Relaxed crystal structures

NaMn2AsS (P4mm), relaxed in r2SCAN:
{"group": "P4mm", "cell": {"a": 4.09, "c": 6.824}, "sites": [["Na", "1b", 0.5, 0.5, 0.365], ["Mn", "2c", 0.5, 0, -0.0391], ["As", "1a", 0, 0, 0.1805], ["S", "1b", 0.5, 0.5, 0.7718]]}

LiMn2AsS (P4/nmm), relaxed in r2SCAN:
{"group": "P4/nmm", "origin": 1, "cell": {"a": 4.191, "c": 10.865}, "sites": [["Li", "2a", 0, 0, 0], ["Mn", "4f", 0, 0, 0.2835], ["As", "2c", 0, 0.5, 0.1474], ["S", "2c", 0, 0.5, 0.6077]]}

NaMn4AsS3 (P4mm), relaxed in r2SCAN:
{"group": "P4mm", "cell": {"a": 4.132, "c": 11.41}, "sites": [["Na", "1b", 0.5, 0.5, 0.2306], ["Mn", "2c", 0.5, 0, 0.0011], ["Mn", "2c", 0.5, 0, 0.592], ["As", "1a", 0, 0, 0.1329], ["S", "1b", 0.5, 0.5, 0.4814], ["S", "1a", 0, 0, 0.6957], ["S", "1b", 0.5, 0.5, 0.8921]]}

MnS (I4/mmm), relaxed in r2SCAN:
{"group": "I4/mmm", "cell": {"a": 4.079, "c": 13.195}, "sites": [["Mn", "4d", 0, 0.5, 0.25], ["S", "4e", 0, 0, 0.3454]]}

Mn2TlAsS (I4mm), relaxed in r2SCAN:
{"group": "I4mm", "cell": {"a": 4.085, "c": 13.861}, "sites": [["Tl", "2a", 0, 0, 0.9826], ["Mn", "4b", 0, 0.5, 0.2515], ["As", "2a", 0, 0, 0.359], ["S", "2a", 0, 0, 0.6585]]}

NaMn2AsS (P3m1), relaxed in r2SCAN:
{"group": "P3m1", "cell": {"a": 4.127, "c": 7.011}, "sites": [["Na", "1a", 0, 0, 0], ["As", "1b", "1/3", "2/3", 0.2595], ["Mn", "1c", "2/3", "1/3", 0.3738], ["Mn", "1b", "1/3", "2/3", 0.6119], ["S", "1c", "2/3", "1/3", 0.7218]]}

NaMn2AsS (P2/m), relaxed in r2SCAN:
{"group": "P2/m", "cell": {"a": 7.129, "b": 4.149, "c": 7.042, "beta": 90.37}, "sites": [["Na", "1a", 0, 0, 0], ["Na", "1e", 0.5, 0.5, 0], ["As", "2m", 0.3307, 0, 0.2608], ["S", "2n", 0.8334, 0.5, 0.2799], ["Mn", "2n", 0.1667, 0.5, 0.3769], ["Mn", "2m", 0.6675, 0, 0.3831]]}

NaMn2AsS (Amm2), relaxed in r2SCAN:
{"group": "Amm2", "cell": {"a": 4.111, "b": 4.011, "c": 12.938}, "sites": [["Na", "2b", 0.5, 0, 0.7218], ["Mn", "2b", 0.5, 0, 0.0013], ["Mn", "2a", 0, 0, 0.4948], ["As", "2a", 0, 0, 0.1135], ["S", "2b", 0.5, 0, 0.395]]}

NaMn2AsS (I41md), relaxed in r2SCAN:
{"group": "I4_1md", "cell": {"a": 4.059, "c": 25.888}, "sites": [["Na", "4a", 0, 0, 0.6118], ["Mn", "4a", 0, 0, 0.2496], ["Mn", "4a", 0, 0, 0.7506], ["As", "4a", 0, 0, 0.0579], ["S", "4a", 0, 0, 0.4486]]}
